Relaxed structures: Fd-3m LaRh2(110) on Pnma GeSe(001)

2 cells of LaRh2(110) on 2 of GeSe(001), with [001] along [010]; the film is strained by +1.1% and −0.8% in the plane and +0.1% along its normal. The learned potential PET-MAD placed the film on the substrate, for up to three pairs of terminations. DFT then relaxed up to 6 Å on each side of the interface, with the rest of the substrate held and the rest of the film rigid, and the same atoms of each slab alone.

The interface (40 Ge, 20 La, 40 Rh and 40 Se atoms), relaxed in r2SCAN+rVV10:
140
Lattice="7.5709 0 0 0 10.9043 0 0 0 50.4" pbc="T T F"
Ge 2.84 0.512 7.393
Ge 6.625 0.512 7.393
Se 2.836 9.196 8.674
Se 6.622 9.196 8.674
Se 0.948 1.534 8.753
Se 4.733 1.534 8.753
Ge 0.944 4.102 9.218
Ge 4.729 4.102 9.218
Ge 0.943 9.579 10.353
Ge 4.728 9.579 10.353
Se 2.836 3.809 10.887
Se 6.622 3.809 10.887
Se 0.948 7.088 10.968
Se 4.733 7.088 10.968
Ge 2.839 1.29 11.539
Ge 6.625 1.29 11.539
Ge 2.841 6.818 12.663
Ge 6.627 6.818 12.663
Se 0.946 1.612 13.225
Se 4.732 1.612 13.225
Se 2.839 9.292 13.328
Se 6.625 9.292 13.328
Ge 0.946 4.108 13.808
Ge 4.732 4.108 13.808
Ge 0.946 9.56 15.031
Ge 4.732 9.56 15.031
Se 2.839 3.84 15.511
Se 6.625 3.84 15.511
Se 0.946 7.064 15.614
Se 4.732 7.064 15.614
Ge 2.839 1.344 16.094
Ge 6.625 1.344 16.094
Ge 2.839 6.796 17.316
Ge 6.625 6.796 17.316
Se 0.946 1.612 17.796
Se 4.732 1.612 17.796
Se 2.839 9.292 17.899
Se 6.625 9.292 17.899
Ge 0.946 4.108 18.379
Ge 4.732 4.108 18.379
Ge 0.946 9.56 19.602
Ge 4.732 9.56 19.602
Se 2.839 3.84 20.082
Se 6.625 3.84 20.082
Se 0.946 7.064 20.185
Se 4.732 7.064 20.185
Ge 2.839 1.344 20.665
Ge 6.625 1.344 20.665
Ge 2.839 6.796 21.887
Ge 6.625 6.796 21.887
Se 0.946 1.612 22.367
Se 4.732 1.612 22.367
Se 2.839 9.292 22.471
Se 6.625 9.292 22.471
Ge 0.946 4.108 22.95
Ge 4.732 4.108 22.95
Ge 0.946 9.56 24.173
Ge 4.732 9.56 24.173
Se 2.839 3.84 24.653
Se 6.625 3.84 24.653
Se 0.949 7.106 24.733
Se 4.767 7.075 24.826
Ge 6.58 1.336 25.093
Ge 2.92 1.393 25.134
Ge 2.852 6.689 26.497
Ge 6.678 6.714 26.506
Se 0.955 1.292 26.726
Se 4.795 1.534 26.875
Se 2.81 9.197 27.156
Se 6.736 9.219 27.225
Ge 0.59 3.383 27.932
Ge 5.682 3.011 28.759
Ge 4.77 9.125 28.752
Se 4.646 6.68 28.867
Ge 1.068 9.344 29.002
Se 1.182 6.226 29.198
Ge 2.517 3.933 29.509
Se 2.648 0.802 29.705
Se 6.609 0.912 29.859
Rh 4.707 4.584 30.332
Ge 7.106 4.756 30.39
Rh 0.829 2.587 30.641
Rh 4.64 10.428 30.79
Rh 0.763 7.864 30.894
La 3.933 7.727 31.537
La 3.839 2.297 32.056
La 1.621 10.449 32.132
Rh 6.527 0.929 32.233
Rh 6.59 6.341 32.187
Rh 6.432 9.067 32.263
Rh 6.483 3.605 32.418
La 1.903 5.139 32.352
Rh 4.576 5.099 33.513
Rh 4.559 10.555 33.521
Rh 0.863 2.281 33.555
Rh 0.828 7.756 33.578
La 5.415 7.829 34.771
Rh 2.701 9.158 34.846
Rh 2.691 0.961 34.904
Rh 2.707 3.682 34.894
La 7.371 5.09 34.886
Rh 2.714 6.447 34.924
La 7.423 10.444 34.907
La 5.54 2.325 34.959
Rh 0.807 2.341 36.226
Rh 4.589 5.069 36.223
Rh 0.807 7.794 36.226
Rh 4.589 10.521 36.223
Rh 6.485 0.979 37.577
La 3.64 2.343 37.578
Rh 6.485 3.708 37.577
La 1.757 5.067 37.58
Rh 6.485 6.431 37.577
La 3.64 7.795 37.578
Rh 6.485 9.16 37.577
La 1.757 10.519 37.58
Rh 0.831 2.341 38.946
Rh 4.566 5.067 38.945
Rh 0.831 7.793 38.946
Rh 4.566 10.519 38.945
La 5.537 2.34 40.177
La 7.428 5.068 40.18
La 5.537 7.792 40.177
La 7.428 10.52 40.18
Rh 2.699 0.98 40.352
Rh 2.701 3.705 40.354
Rh 2.699 6.432 40.352
Rh 2.701 9.158 40.354
Rh 0.819 2.343 41.64
Rh 4.579 5.066 41.644
Rh 0.819 7.795 41.64
Rh 4.579 10.518 41.644
Rh 6.496 0.961 42.795
Rh 6.474 3.686 42.793
Rh 6.496 6.413 42.795
Rh 6.474 9.138 42.793
La 3.937 2.35 42.991
La 1.438 5.08 43.009
La 3.937 7.802 42.991
La 1.438 10.532 43.009

The strained slab of Fd-3m LaRh2(110) alone (20 La and 40 Rh atoms), relaxed in r2SCAN+rVV10:
60
Lattice="7.5709 0 0 0 10.9043 0 0 0 25.6" pbc="T T F"
Rh 0.996 2.321 6.822
Rh 4.439 5.051 6.816
Rh 0.995 7.784 6.822
Rh 4.441 10.504 6.815
La 3.823 2.322 7.524
La 3.821 7.778 7.531
La 1.609 10.502 7.535
La 1.617 5.049 7.559
Rh 6.499 0.961 8.065
Rh 6.498 3.687 8.064
Rh 6.5 6.412 8.064
Rh 6.497 9.138 8.066
Rh 0.851 2.324 9.361
Rh 4.572 5.05 9.357
Rh 0.852 7.777 9.361
Rh 4.571 10.502 9.356
Rh 2.712 0.962 10.605
La 5.504 2.324 10.584
Rh 2.711 3.689 10.606
La 7.485 5.051 10.59
Rh 2.712 6.414 10.606
La 5.505 7.778 10.585
Rh 2.712 9.14 10.605
La 7.49 10.503 10.587
Rh 0.821 2.324 12.003
Rh 4.603 5.052 12
Rh 0.821 7.776 12.003
Rh 4.603 10.504 12
Rh 6.499 0.962 13.354
La 3.654 2.326 13.355
Rh 6.499 3.69 13.354
La 1.771 5.05 13.357
Rh 6.499 6.414 13.354
La 3.654 7.778 13.355
Rh 6.499 9.143 13.354
La 1.771 10.502 13.357
Rh 0.845 2.324 14.723
Rh 4.58 5.05 14.723
Rh 0.845 7.776 14.723
Rh 4.58 10.502 14.723
La 5.551 2.322 15.954
La 7.442 5.051 15.957
La 5.551 7.775 15.954
La 7.442 10.503 15.957
Rh 2.713 0.963 16.13
Rh 2.715 3.688 16.131
Rh 2.713 6.415 16.13
Rh 2.715 9.14 16.131
Rh 0.833 2.326 17.417
Rh 4.593 5.049 17.422
Rh 0.833 7.778 17.417
Rh 4.593 10.501 17.422
Rh 6.51 0.944 18.572
Rh 6.488 3.669 18.57
Rh 6.51 6.396 18.572
Rh 6.488 9.121 18.57
La 3.951 2.333 18.769
La 1.452 5.062 18.786
La 3.951 7.785 18.769
La 1.452 10.515 18.786

The interface (40 Ge, 20 La, 40 Rh and 40 Se atoms), relaxed in r2SCAN+rVV10:
140
Lattice="7.5709 0 0 0 10.9043 0 0 0 50.4" pbc="T T F"
Ge 2.84 0.512 7.091
Ge 6.625 0.512 7.091
Se 2.836 9.196 8.371
Se 6.622 9.196 8.371
Se 0.948 1.534 8.451
Se 4.733 1.534 8.451
Ge 0.944 4.102 8.916
Ge 4.729 4.102 8.916
Ge 0.943 9.579 10.051
Ge 4.728 9.579 10.051
Se 2.836 3.809 10.585
Se 6.622 3.809 10.585
Se 0.948 7.088 10.666
Se 4.733 7.088 10.666
Ge 2.839 1.29 11.237
Ge 6.625 1.29 11.237
Ge 2.841 6.818 12.361
Ge 6.627 6.818 12.361
Se 0.946 1.612 12.923
Se 4.732 1.612 12.923
Se 2.839 9.292 13.026
Se 6.625 9.292 13.026
Ge 0.946 4.108 13.506
Ge 4.732 4.108 13.506
Ge 0.946 9.56 14.728
Ge 4.732 9.56 14.728
Se 2.839 3.84 15.208
Se 6.625 3.84 15.208
Se 0.946 7.064 15.312
Se 4.732 7.064 15.312
Ge 2.839 1.344 15.791
Ge 6.625 1.344 15.791
Ge 2.839 6.796 17.014
Ge 6.625 6.796 17.014
Se 0.946 1.612 17.494
Se 4.732 1.612 17.494
Se 2.839 9.292 17.597
Se 6.625 9.292 17.597
Ge 0.946 4.108 18.077
Ge 4.732 4.108 18.077
Ge 0.946 9.56 19.3
Ge 4.732 9.56 19.3
Se 2.839 3.84 19.779
Se 6.625 3.84 19.779
Se 0.946 7.064 19.883
Se 4.732 7.064 19.883
Ge 2.839 1.344 20.363
Ge 6.625 1.344 20.363
Ge 2.839 6.796 21.585
Ge 6.625 6.796 21.585
Se 0.946 1.612 22.065
Se 4.732 1.612 22.065
Se 2.839 9.292 22.168
Se 6.625 9.292 22.168
Ge 0.946 4.108 22.648
Ge 4.732 4.108 22.648
Ge 0.946 9.56 23.871
Ge 4.732 9.56 23.871
Se 2.839 3.84 24.351
Se 6.625 3.84 24.351
Se 0.892 7.091 24.492
Se 4.696 7.086 24.502
Ge 6.689 1.274 24.857
Ge 2.86 1.393 24.917
Ge 2.802 6.854 26.218
Ge 6.556 7.024 26.243
Se 0.928 1.652 26.616
Se 4.846 1.859 26.553
Se 2.788 9.407 26.672
Se 6.433 9.472 26.816
Ge 0.671 4.114 27.186
Ge 5.545 4.21 27.463
Ge 0.859 9.589 28.159
La 3.662 0.483 28.88
Se 4.411 6.777 28.941
Se 0.762 7.081 28.995
Se 2.068 3.353 29.269
Ge 4.602 3.618 29.728
Se 6.5 0.648 30.134
Ge 6.456 6.229 30.347
Ge 3.512 8.719 30.399
La 2.401 5.866 31.286
La 0.408 9.156 31.382
Rh 4.905 2.03 31.493
La 0.276 3.011 31.599
Rh 4.968 10.2 31.562
Rh 5.148 4.708 31.768
Rh 5.102 7.509 31.896
Rh 7.204 6.084 32.73
Rh 2.902 8.741 32.817
Rh 6.813 0.694 32.946
Rh 3.095 3.432 32.926
La 3.61 0.623 33.753
Rh 1.143 2.03 34.284
La 5.844 3.304 34.322
Rh 1.175 4.731 34.284
La 3.994 6.164 34.314
Rh 1.15 7.458 34.289
La 5.901 8.913 34.254
Rh 1.084 10.161 34.275
Rh 6.802 6.094 35.508
Rh 3.075 8.845 35.535
Rh 6.736 0.675 35.553
Rh 3.082 3.375 35.566
La 2.09 0.657 36.929
Rh 4.935 2.022 36.928
La 0.207 3.381 36.931
Rh 4.935 4.745 36.928
La 2.09 6.109 36.929
Rh 4.935 7.474 36.928
La 0.207 8.834 36.931
Rh 4.935 10.197 36.928
Rh 6.825 0.657 38.274
Rh 3.042 3.381 38.277
Rh 6.825 6.109 38.274
Rh 3.042 8.834 38.277
La 3.921 0.657 39.691
Rh 1.151 2.018 39.681
La 5.937 3.385 39.687
Rh 1.147 4.745 39.68
La 3.921 6.109 39.691
Rh 1.151 7.47 39.681
La 5.937 8.837 39.687
Rh 1.147 10.197 39.68
Rh 6.871 0.658 40.945
Rh 6.871 6.11 40.945
Rh 2.996 3.382 40.954
Rh 2.996 8.834 40.954
Rh 4.932 2.016 42.23
Rh 4.939 4.74 42.229
Rh 4.932 7.468 42.23
Rh 4.939 10.192 42.229
La 2.285 0.658 42.776
La 0.009 3.385 42.771
La 2.285 6.11 42.776
La 0.009 8.837 42.771
Rh 6.937 0.656 43.454
Rh 2.944 3.388 43.463
Rh 6.937 6.108 43.454
Rh 2.944 8.84 43.463

The strained slab of Fd-3m LaRh2(110) alone (20 La and 40 Rh atoms), relaxed in r2SCAN+rVV10:
60
Lattice="7.5709 0 0 0 10.9043 0 0 0 25.6" pbc="T T F"
La 2.323 0.5 6.872
La 7.441 3.227 6.865
La 2.332 5.952 6.868
La 7.442 8.676 6.863
Rh 4.688 1.721 7.073
Rh 5.09 4.449 7.07
Rh 4.689 7.176 7.071
Rh 5.088 9.902 7.071
Rh 6.834 0.651 8.172
Rh 2.943 3.378 8.17
Rh 6.837 6.104 8.168
Rh 2.945 8.831 8.173
Rh 1.088 2.062 9.491
Rh 1.121 4.788 9.49
Rh 1.088 7.514 9.49
Rh 1.122 10.24 9.493
La 3.944 0.682 9.68
La 5.836 3.408 9.68
La 3.944 6.137 9.68
La 5.838 8.863 9.68
Rh 6.794 0.69 10.87
Rh 2.983 3.417 10.872
Rh 6.795 6.142 10.87
Rh 2.983 8.868 10.873
La 2.045 0.692 12.266
Rh 4.89 2.056 12.265
La 0.163 3.416 12.269
Rh 4.891 4.78 12.266
La 2.045 6.144 12.266
Rh 4.89 7.509 12.265
La 0.163 8.868 12.269
Rh 4.891 10.232 12.266
Rh 6.78 0.691 13.611
Rh 2.998 3.416 13.614
Rh 6.78 6.144 13.611
Rh 2.998 8.868 13.614
La 3.877 0.692 15.028
Rh 1.107 2.053 15.018
La 5.892 3.419 15.024
Rh 1.103 4.78 15.017
La 3.877 6.144 15.028
Rh 1.107 7.505 15.018
La 5.892 8.871 15.024
Rh 1.103 10.232 15.017
Rh 6.826 0.693 16.282
Rh 2.952 3.417 16.291
Rh 6.826 6.145 16.282
Rh 2.952 8.869 16.291
Rh 4.887 2.051 17.567
Rh 4.894 4.775 17.566
Rh 4.887 7.503 17.567
Rh 4.894 10.227 17.566
La 2.24 0.692 18.114
La 7.536 3.42 18.108
La 2.24 6.145 18.114
La 7.536 8.872 18.108
Rh 6.892 0.691 18.791
Rh 2.9 3.423 18.8
Rh 6.892 6.143 18.791
Rh 2.9 8.875 18.8

The interface (40 Ge, 20 La, 40 Rh and 40 Se atoms), relaxed in r2SCAN+rVV10:
140
Lattice="7.5709 0 0 0 10.9043 0 0 0 50.4" pbc="T T F"
Ge 2.84 0.512 6.826
Ge 6.625 0.512 6.826
Se 2.836 9.196 8.106
Se 6.622 9.196 8.106
Se 0.948 1.534 8.186
Se 4.733 1.534 8.186
Ge 0.944 4.102 8.651
Ge 4.729 4.102 8.651
Ge 0.943 9.579 9.786
Ge 4.728 9.579 9.786
Se 2.836 3.809 10.319
Se 6.622 3.809 10.319
Se 0.948 7.088 10.4
Se 4.733 7.088 10.4
Ge 2.839 1.29 10.971
Ge 6.625 1.29 10.971
Ge 2.841 6.818 12.096
Ge 6.627 6.818 12.096
Se 0.946 1.612 12.658
Se 4.732 1.612 12.658
Se 2.839 9.292 12.761
Se 6.625 9.292 12.761
Ge 0.946 4.108 13.241
Ge 4.732 4.108 13.241
Ge 0.946 9.56 14.463
Ge 4.732 9.56 14.463
Se 2.839 3.84 14.943
Se 6.625 3.84 14.943
Se 0.946 7.064 15.046
Se 4.732 7.064 15.046
Ge 2.839 1.344 15.526
Ge 6.625 1.344 15.526
Ge 2.839 6.796 16.749
Ge 6.625 6.796 16.749
Se 0.946 1.612 17.229
Se 4.732 1.612 17.229
Se 2.839 9.292 17.332
Se 6.625 9.292 17.332
Ge 0.946 4.108 17.812
Ge 4.732 4.108 17.812
Ge 0.946 9.56 19.035
Ge 4.732 9.56 19.035
Se 2.839 3.84 19.514
Se 6.625 3.84 19.514
Se 0.946 7.064 19.618
Se 4.732 7.064 19.618
Ge 2.839 1.344 20.097
Ge 6.625 1.344 20.097
Ge 2.839 6.796 21.32
Ge 6.625 6.796 21.32
Se 0.946 1.612 21.8
Se 4.732 1.612 21.8
Se 2.839 9.292 21.903
Se 6.625 9.292 21.903
Ge 0.946 4.108 22.383
Ge 4.732 4.108 22.383
Ge 0.946 9.56 23.606
Ge 4.732 9.56 23.606
Se 2.839 3.84 24.085
Se 6.625 3.84 24.085
Se 0.734 7.107 24.181
Se 4.574 7.112 24.192
Ge 2.854 1.348 24.572
Ge 6.864 1.404 24.578
Ge 2.546 6.558 25.888
Ge 6.41 6.629 25.85
Se 4.891 1.118 26.086
Se 1.149 1.468 26.397
Se 2.47 8.787 26.926
Se 6.193 8.753 27.548
Se 0.546 5.594 27.977
Se 4.568 5.539 28.055
Ge 4.66 2.19 28.289
Ge 2.19 2.386 28.469
Ge 4.013 8.059 28.585
Ge 2.492 4.799 29.007
Se 3.685 10.86 29.317
Se 6.938 0.779 29.644
Ge 7.447 8.383 29.64
Rh 1.625 0.875 30.269
Rh 1.127 6.394 30.276
Ge 5.524 3.445 30.611
La 4.5 6.234 31.23
La 2.386 8.919 31.444
Rh 7.18 10.087 31.445
Rh 7.085 1.992 31.703
La 2.135 3.394 31.719
Rh 7.156 4.818 31.785
Rh 6.964 7.491 31.892
La 4.448 0.68 31.984
Rh 1.541 6.251 32.946
Rh 1.45 0.643 33.07
Rh 5.128 3.449 33.091
Rh 5.259 9.02 33.136
Rh 3.256 2.131 34.428
Rh 3.302 4.865 34.369
La 6.031 6.193 34.379
Rh 3.356 7.578 34.352
La 0.545 8.889 34.409
La 6.28 0.788 34.495
La 0.454 3.582 34.502
Rh 3.295 10.286 34.497
Rh 1.366 0.774 35.722
Rh 1.397 6.257 35.691
Rh 5.154 3.484 35.794
Rh 5.208 8.947 35.782
La 4.251 0.77 37.118
Rh 7.096 2.134 37.117
La 2.369 3.494 37.12
Rh 7.096 4.858 37.117
La 4.251 6.222 37.118
Rh 7.096 7.587 37.117
La 2.369 8.946 37.12
Rh 7.096 10.31 37.117
Rh 1.45 0.767 38.42
Rh 1.45 6.219 38.42
Rh 5.183 3.495 38.482
Rh 5.183 8.947 38.482
La 6.115 0.768 39.778
La 0.526 3.495 39.821
La 6.115 6.22 39.778
La 0.526 8.947 39.821
Rh 3.303 2.142 39.892
Rh 3.3 4.847 39.892
Rh 3.303 7.594 39.892
Rh 3.3 10.299 39.892
Rh 1.393 0.768 41.046
Rh 1.393 6.22 41.046
Rh 5.173 3.492 41.206
Rh 5.173 8.944 41.206
Rh 7.101 2.131 42.341
Rh 7.102 4.856 42.344
Rh 7.101 7.584 42.341
Rh 7.102 10.308 42.344
La 4.395 0.775 42.63
La 4.395 6.227 42.63
La 2.017 3.504 42.898
La 2.017 8.956 42.898
Rh 1.692 0.787 43.556
Rh 1.692 6.239 43.556

The strained slab of Fd-3m LaRh2(110) alone (20 La and 40 Rh atoms), relaxed in r2SCAN+rVV10:
60
Lattice="7.5709 0 0 0 10.9043 0 0 0 25.92" pbc="T T F"
Rh 1.656 0.786 6.482
Rh 1.655 6.242 6.481
La 1.987 3.506 7.202
La 1.965 8.957 7.17
La 4.319 0.775 7.529
La 4.321 6.242 7.529
Rh 7.095 2.137 7.746
Rh 7.095 4.874 7.743
Rh 7.093 7.588 7.744
Rh 7.094 10.327 7.742
Rh 5.137 3.507 8.867
Rh 5.137 8.958 8.867
Rh 1.406 0.776 9.022
Rh 1.406 6.231 9.021
Rh 3.296 2.139 10.21
Rh 3.296 4.869 10.211
Rh 3.298 7.59 10.21
Rh 3.298 10.322 10.212
La 6.115 0.778 10.301
La 0.501 3.504 10.283
La 6.116 6.23 10.301
La 0.508 8.956 10.278
Rh 1.4 0.779 11.624
Rh 5.173 3.504 11.59
Rh 1.399 6.231 11.624
Rh 5.174 8.957 11.591
La 4.239 0.779 12.973
Rh 7.084 2.143 12.972
La 2.357 3.503 12.975
Rh 7.085 4.866 12.972
La 4.239 6.231 12.973
Rh 7.084 7.595 12.972
La 2.357 8.955 12.975
Rh 7.085 10.318 12.972
Rh 1.438 0.775 14.275
Rh 5.171 3.503 14.338
Rh 1.438 6.227 14.275
Rh 5.171 8.955 14.338
La 6.103 0.776 15.633
La 6.103 6.229 15.633
Rh 3.292 2.15 15.747
La 0.514 3.503 15.677
Rh 3.288 4.855 15.748
Rh 3.292 7.602 15.747
La 0.514 8.956 15.677
Rh 3.288 10.307 15.748
Rh 1.381 0.777 16.901
Rh 1.381 6.229 16.901
Rh 5.161 3.5 17.061
Rh 5.161 8.952 17.061
Rh 7.089 2.14 18.197
Rh 7.09 4.865 18.2
Rh 7.089 7.592 18.197
Rh 7.09 10.317 18.2
La 4.383 0.784 18.485
La 4.383 6.236 18.485
La 2.005 3.512 18.753
La 2.005 8.964 18.753
Rh 1.681 0.795 19.411
Rh 1.681 6.247 19.411
